Relaxed structures from a DFT study of O3 adsorbed on hydroxylated β-Ga2O3(010), with 5.8 terminal OH and 5.8 bridging OH per nm²

They can include metastable forms and reference structures, such as a clean host or a free molecule. Learned potentials proposed many of the starting structures, and made any amorphous part.

A slab (Ga48H32O91), relaxed in r2SCAN+rVV10 with the first 64 atoms held:
171
Lattice="11.595 0 0 -2.9132 11.8541 0 0 0 29" pbc="T T F"
H 0.086 2.013 5
H 5.877 2.017 5.003
H 3.481 5.823 5.08
H 9.279 5.826 5.08
H 0.776 6.104 5.14
H 6.575 6.106 5.142
H 3.143 9.469 5.338
H 8.938 9.467 5.337
O 2.661 6.245 5.365
O 8.458 6.245 5.366
O -0.102 5.953 5.536
O 5.697 5.956 5.538
O 2.764 10.25 5.752
O 8.56 10.249 5.751
O -0.211 1.915 5.909
O 5.583 1.913 5.912
H -0.789 7.461 6.334
H 5.008 7.463 6.335
H 4.661 0.448 6.402
H 10.461 0.448 6.402
H -1.98 11.414 6.382
H 3.818 11.414 6.382
H 4.384 3.201 6.571
H 10.173 3.206 6.567
Ga 0.117 4.928 7.009
Ga 5.914 4.929 7.009
Ga 2.827 6.977 6.999
Ga 8.624 6.977 7
O 1.466 0.061 7.066
O 7.263 0.061 7.067
O -1.32 7.886 7.054
O 4.476 7.888 7.054
O 1.3 11.826 7.138
O 7.098 11.827 7.137
O 1.547 3.789 7.156
O 7.344 3.789 7.156
O 4.306 3.982 7.152
O 10.102 3.982 7.155
O 1.374 8.075 7.207
O 7.172 8.075 7.207
Ga 1.709 9.922 7.244
Ga 7.506 9.922 7.244
Ga 1.116 1.959 7.26
Ga 6.912 1.959 7.261
Ga 2.921 4.041 8.534
Ga 8.717 4.042 8.535
Ga 4.236 1.048 8.644
Ga 10.034 1.049 8.644
O 2.686 2.036 8.598
O 8.483 2.036 8.598
O 0.06 5.902 8.586
O 5.857 5.903 8.587
O 2.857 5.961 8.554
O 8.654 5.961 8.554
Ga -0.029 7.827 8.558
Ga 5.768 7.827 8.558
O 0.17 9.835 8.603
O 5.967 9.835 8.604
Ga -1.381 10.825 8.586
Ga 4.416 10.825 8.587
O 2.834 9.941 8.747
O 8.632 9.941 8.747
O 0.025 1.931 8.768
O 5.823 1.93 8.769
O 9.947 3.979 10.047
O -1.293 7.878 10.039
O 4.505 7.879 10.04
O 1.543 3.848 10.138
O 7.338 3.848 10.132
O 4.147 3.978 10.056
Ga -0.034 4.837 10.068
Ga 5.759 4.838 10.07
Ga 2.898 7 10.075
Ga 8.695 7.001 10.073
O 1.33 8.012 10.138
O 7.128 8.013 10.137
O 4.275 0.047 10.187
O 10.073 0.049 10.188
Ga 1.329 1.873 10.219
Ga 7.127 1.869 10.22
Ga 1.548 9.991 10.21
Ga 7.347 9.993 10.21
O -1.4 11.818 10.155
O 4.394 11.815 10.157
Ga 2.988 4.044 11.583
Ga 8.779 4.043 11.56
O 0.047 5.899 11.571
O 5.84 5.899 11.572
O 2.813 5.962 11.596
O 8.61 5.959 11.592
Ga -0.126 7.816 11.563
Ga 5.674 7.818 11.563
O 0.091 9.798 11.645
O 5.892 9.803 11.641
Ga 4.352 1.065 11.729
Ga 10.148 1.066 11.73
O 0.17 1.926 11.741
O 5.966 1.927 11.742
O 2.774 2.06 11.664
O 8.57 2.061 11.657
O 2.71 9.933 11.739
O 8.509 9.943 11.74
Ga -1.475 10.816 11.71
Ga 4.32 10.808 11.708
O 4.269 4.014 13.036
O 10.082 4.005 13.003
O -1.412 7.846 13.019
O 4.388 7.861 13.016
Ga 0.077 4.888 13.089
Ga 5.861 4.891 13.095
Ga 2.81 6.963 13.139
Ga 8.597 6.96 13.135
O 7.047 7.953 13.149
O 4.268 0.016 13.239
O 1.633 3.905 13.187
O 7.422 3.908 13.175
O 1.247 7.943 13.159
Ga 1.447 9.946 13.224
Ga 7.244 9.959 13.222
O 10.068 0.032 13.25
Ga 1.406 1.901 13.253
Ga 7.203 1.89 13.259
O -1.438 11.831 13.263
O 4.36 11.821 13.258
Ga 8.981 3.994 14.507
Ga -0.296 7.848 14.529
Ga 5.508 7.858 14.526
O 2.814 2.136 14.609
O 8.581 2.153 14.621
Ga 3.192 4.006 14.591
O 0.111 5.954 14.606
O 5.924 5.974 14.598
O 0.045 9.696 14.583
O 5.851 9.702 14.582
O 5.834 1.943 14.654
O 0.027 1.978 14.657
O 2.893 5.918 14.681
O 8.657 5.895 14.672
O 2.746 9.884 14.733
O 8.541 9.881 14.732
Ga 4.237 0.992 14.809
Ga 10.013 1.023 14.815
Ga -1.406 10.793 14.798
Ga 4.397 10.796 14.804
H -0.109 2.802 15.165
H 5.7 2.771 15.169
H 5.493 5.475 15.333
H -0.313 5.472 15.351
H 3.414 6.434 15.365
H 9.194 6.391 15.356
H 2.212 10.283 15.461
H 8.005 10.293 15.451
O 4.655 4.039 15.813
O 10.285 4.031 15.867
O -1.341 7.52 16.026
O 4.472 7.537 16.033
O 10.249 0.001 16.287
O 1.656 4.018 16.258
O 1.512 11.828 16.288
H -1.728 8.301 16.433
H 4.099 8.319 16.449
O -1.273 11.534 16.436
O 4.571 11.516 16.442
H 0.785 0.021 16.73
H 6.676 0.105 16.726
H 4.417 3.892 16.732
H 0.635 11.671 16.68
H 6.46 11.686 16.681
H 9.98 3.952 16.774
O 1.551 3.028 17.094
O 2.564 2.33 17.281

A slab (Ga48H32O91), relaxed in r2SCAN+rVV10 with the first 64 atoms held:
171
Lattice="11.595 0 0 -2.9132 11.8541 0 0 0 29" pbc="T T F"
H 0.086 2.013 5
H 5.877 2.017 5.003
H 3.481 5.823 5.08
H 9.279 5.826 5.08
H 0.776 6.104 5.14
H 6.575 6.106 5.142
H 3.143 9.469 5.338
H 8.938 9.467 5.337
O 2.661 6.245 5.365
O 8.458 6.245 5.366
O -0.102 5.953 5.536
O 5.697 5.956 5.538
O 2.764 10.25 5.752
O 8.56 10.249 5.751
O -0.211 1.915 5.909
O 5.583 1.913 5.912
H -0.789 7.461 6.334
H 5.008 7.463 6.335
H 4.661 0.448 6.402
H 10.461 0.448 6.402
H -1.98 11.414 6.382
H 3.818 11.414 6.382
H 4.384 3.201 6.571
H 10.173 3.206 6.567
Ga 0.117 4.928 7.009
Ga 5.914 4.929 7.009
Ga 2.827 6.977 6.999
Ga 8.624 6.977 7
O 1.466 0.061 7.066
O 7.263 0.061 7.067
O -1.32 7.886 7.054
O 4.476 7.888 7.054
O 1.3 11.826 7.138
O 7.098 11.827 7.137
O 1.547 3.789 7.156
O 7.344 3.789 7.156
O 4.306 3.982 7.152
O 10.102 3.982 7.155
O 1.374 8.075 7.207
O 7.172 8.075 7.207
Ga 1.709 9.922 7.244
Ga 7.506 9.922 7.244
Ga 1.116 1.959 7.26
Ga 6.912 1.959 7.261
Ga 2.921 4.041 8.534
Ga 8.717 4.042 8.535
Ga 4.236 1.048 8.644
Ga 10.034 1.049 8.644
O 2.686 2.036 8.598
O 8.483 2.036 8.598
O 0.06 5.902 8.586
O 5.857 5.903 8.587
O 2.857 5.961 8.554
O 8.654 5.961 8.554
Ga -0.029 7.827 8.558
Ga 5.768 7.827 8.558
O 0.17 9.835 8.603
O 5.967 9.835 8.604
Ga -1.381 10.825 8.586
Ga 4.416 10.825 8.587
O 2.834 9.941 8.747
O 8.632 9.941 8.747
O 0.025 1.931 8.768
O 5.823 1.93 8.769
O -1.291 7.877 10.043
O 4.505 7.885 10.039
O 1.543 3.849 10.131
O 7.338 3.849 10.133
O 4.149 3.977 10.051
O 9.946 3.984 10.052
Ga -0.035 4.842 10.075
Ga 5.761 4.839 10.07
Ga 2.9 7.005 10.069
Ga 8.694 7.004 10.071
O 1.331 8.012 10.141
O 7.127 8.015 10.138
O 4.276 0.047 10.188
O 10.072 0.048 10.186
Ga 1.33 1.871 10.212
Ga 7.127 1.871 10.221
Ga 1.55 9.99 10.215
Ga 7.344 9.993 10.209
O -1.4 11.815 10.154
O 4.393 11.815 10.157
Ga 2.985 4.048 11.568
Ga 8.778 4.047 11.568
O 0.05 5.894 11.586
O 5.837 5.901 11.572
O 2.821 5.967 11.588
O 8.606 5.964 11.589
Ga -0.124 7.81 11.569
Ga 5.671 7.82 11.565
O 0.094 9.794 11.649
O 5.887 9.807 11.646
Ga 4.357 1.062 11.732
Ga 10.148 1.066 11.727
O 0.169 1.927 11.732
O 5.97 1.926 11.745
O 2.777 2.055 11.656
O 8.573 2.063 11.656
O 8.502 9.941 11.742
Ga -1.475 10.802 11.701
Ga 4.317 10.816 11.714
O 2.704 9.943 11.751
O 4.278 4.001 13.02
O 10.073 4.014 13.014
O -1.413 7.848 13.022
O 4.38 7.864 13.015
Ga 0.08 4.869 13.106
Ga 5.866 4.886 13.089
Ga 2.802 6.965 13.129
Ga 8.592 6.968 13.128
Ga 1.425 1.889 13.223
O 1.651 3.914 13.153
O 7.427 3.912 13.176
O 1.242 7.946 13.174
O 7.037 7.954 13.152
Ga 1.443 9.96 13.24
Ga 7.235 9.967 13.224
O -1.421 11.818 13.246
O 4.267 0.035 13.257
O 10.068 0.044 13.256
Ga 7.212 1.903 13.259
O 4.363 11.833 13.262
Ga 3.173 4.004 14.538
Ga 9.006 4.006 14.54
Ga -0.297 7.838 14.533
Ga 5.497 7.856 14.525
O 0.02 2.037 14.569
O 2.766 2.157 14.642
O 8.585 2.169 14.626
O 0.093 5.931 14.627
O 5.899 5.961 14.6
O 0.039 9.694 14.596
O 5.844 9.703 14.588
O 5.824 1.961 14.656
O 2.861 5.908 14.667
O 8.635 5.913 14.668
O 8.539 9.883 14.732
Ga 4.208 1.032 14.819
Ga 10.032 1.064 14.81
O 2.743 9.909 14.75
Ga -1.409 10.8 14.791
Ga 4.4 10.813 14.81
H 5.767 2.74 15.239
H 5.436 5.466 15.318
H 9.174 6.419 15.344
H 0.393 2.296 15.427
H -0.374 5.445 15.351
H 3.383 6.417 15.354
H 8.002 10.299 15.444
H 2.208 10.32 15.47
O 4.54 4.04 15.86
O 10.189 4.112 15.995
O -1.353 7.523 16.029
O 4.447 7.528 16.023
O 4.404 0.002 16.289
O 10.288 0.042 16.282
H -1.753 8.31 16.41
H 4.057 8.309 16.426
O 4.602 11.549 16.439
O -1.325 11.595 16.414
H 6.722 0.164 16.722
O 1.741 4.229 16.655
H 0.624 11.705 16.698
H 6.503 11.744 16.69
H -2.217 11.797 16.734
H 4.246 4.193 16.762
H 9.776 4.424 16.806
O 0.83 2.348 17.235
O 1.454 3.385 17.57

A slab (Ga48H32O91), relaxed in r2SCAN+rVV10 with the first 64 atoms held:
171
Lattice="11.595 0 0 -2.9132 11.8541 0 0 0 29" pbc="T T F"
H 0.086 2.013 5
H 5.877 2.017 5.003
H 3.481 5.823 5.08
H 9.279 5.826 5.08
H 0.776 6.104 5.14
H 6.575 6.106 5.142
H 3.143 9.469 5.338
H 8.938 9.467 5.337
O 2.661 6.245 5.365
O 8.458 6.245 5.366
O -0.102 5.953 5.536
O 5.697 5.956 5.538
O 2.764 10.25 5.752
O 8.56 10.249 5.751
O -0.211 1.915 5.909
O 5.583 1.913 5.912
H -0.789 7.461 6.334
H 5.008 7.463 6.335
H 4.661 0.448 6.402
H 10.461 0.448 6.402
H -1.98 11.414 6.382
H 3.818 11.414 6.382
H 4.384 3.201 6.571
H 10.173 3.206 6.567
Ga 0.117 4.928 7.009
Ga 5.914 4.929 7.009
Ga 2.827 6.977 6.999
Ga 8.624 6.977 7
O 1.466 0.061 7.066
O 7.263 0.061 7.067
O -1.32 7.886 7.054
O 4.476 7.888 7.054
O 1.3 11.826 7.138
O 7.098 11.827 7.137
O 1.547 3.789 7.156
O 7.344 3.789 7.156
O 4.306 3.982 7.152
O 10.102 3.982 7.155
O 1.374 8.075 7.207
O 7.172 8.075 7.207
Ga 1.709 9.922 7.244
Ga 7.506 9.922 7.244
Ga 1.116 1.959 7.26
Ga 6.912 1.959 7.261
Ga 2.921 4.041 8.534
Ga 8.717 4.042 8.535
Ga 4.236 1.048 8.644
Ga 10.034 1.049 8.644
O 2.686 2.036 8.598
O 8.483 2.036 8.598
O 0.06 5.902 8.586
O 5.857 5.903 8.587
O 2.857 5.961 8.554
O 8.654 5.961 8.554
Ga -0.029 7.827 8.558
Ga 5.768 7.827 8.558
O 0.17 9.835 8.603
O 5.967 9.835 8.604
Ga -1.381 10.825 8.586
Ga 4.416 10.825 8.587
O 2.834 9.941 8.747
O 8.632 9.941 8.747
O 0.025 1.931 8.768
O 5.823 1.93 8.769
O 4.15 3.978 10.046
O -1.293 7.877 10.04
O 4.503 7.881 10.039
O 1.541 3.847 10.133
O 7.34 3.849 10.136
O 9.945 3.98 10.055
Ga -0.038 4.838 10.069
Ga 5.763 4.836 10.067
Ga 2.897 7.002 10.073
Ga 8.694 7 10.075
O 1.33 8.012 10.139
O 7.127 8.013 10.138
O 4.274 0.048 10.188
O 10.074 0.048 10.187
Ga 1.328 1.868 10.22
Ga 7.129 1.871 10.219
Ga 1.549 9.992 10.211
Ga 7.347 9.992 10.211
O -1.402 11.814 10.157
O 4.397 11.815 10.157
Ga 2.981 4.042 11.557
Ga 8.784 4.044 11.58
O 0.044 5.897 11.573
O 5.843 5.904 11.566
O 2.812 5.959 11.592
O 8.609 5.962 11.597
Ga -0.126 7.816 11.564
Ga 5.671 7.82 11.562
O 0.092 9.798 11.646
O 5.888 9.8 11.646
Ga 4.354 1.065 11.73
Ga 10.149 1.066 11.729
O 0.169 1.927 11.743
O 5.969 1.924 11.74
O 2.775 2.06 11.66
O 8.572 2.061 11.656
O 2.709 9.94 11.743
O 8.508 9.934 11.741
Ga -1.477 10.809 11.711
Ga 4.321 10.814 11.713
O 4.287 4.011 12.999
O 10.063 4.015 13.036
O 4.383 7.844 13.019
O -1.409 7.853 13.021
Ga 0.062 4.886 13.093
Ga 5.875 4.896 13.084
Ga 2.8 6.954 13.138
Ga 8.602 6.962 13.139
O 4.263 0.026 13.248
O 10.068 0.021 13.241
O 1.627 3.909 13.174
O 7.425 3.911 13.183
O 1.25 7.945 13.159
O 7.043 7.948 13.16
Ga 1.446 9.954 13.226
Ga 7.244 9.954 13.227
Ga 1.407 1.892 13.258
Ga 7.211 1.898 13.254
O -1.436 11.823 13.262
O 4.356 11.828 13.264
Ga 3.189 3.994 14.502
Ga -0.29 7.85 14.529
Ga 5.501 7.856 14.527
O 5.812 1.98 14.636
O 8.599 2.144 14.605
O 2.785 2.16 14.632
Ga 8.969 4.002 14.576
O 0.123 5.959 14.604
O 5.914 5.961 14.603
O 0.049 9.697 14.586
O 5.839 9.7 14.586
O 0.033 1.952 14.651
O 2.865 5.886 14.681
O 8.675 5.916 14.683
O 2.744 9.884 14.736
O 8.539 9.888 14.74
Ga 4.213 1.017 14.81
Ga 10.019 1.011 14.805
Ga -1.403 10.795 14.806
Ga 4.392 10.804 14.81
H 5.642 2.821 15.108
H -0.057 2.748 15.211
H -0.332 5.46 15.325
H 5.485 5.479 15.345
H 3.404 6.391 15.361
H 9.205 6.428 15.363
H 2.206 10.285 15.458
H 8.005 10.299 15.46
O 4.54 4.034 15.839
O 10.387 4.033 15.849
O -1.329 7.526 16.035
O 4.448 7.516 16.019
O 4.444 0.012 16.294
O 7.307 11.843 16.281
O 7.409 4.052 16.414
H -1.71 8.308 16.444
H 4.054 8.291 16.427
O -1.229 11.525 16.44
O 4.522 11.561 16.437
H 6.576 0.034 16.736
H 0.871 0.108 16.722
H 0.653 11.703 16.686
H 6.433 11.69 16.68
H 4.293 3.906 16.758
H 10.137 4.1 16.773
O 7.367 2.89 16.972
O 6.458 2.702 17.795
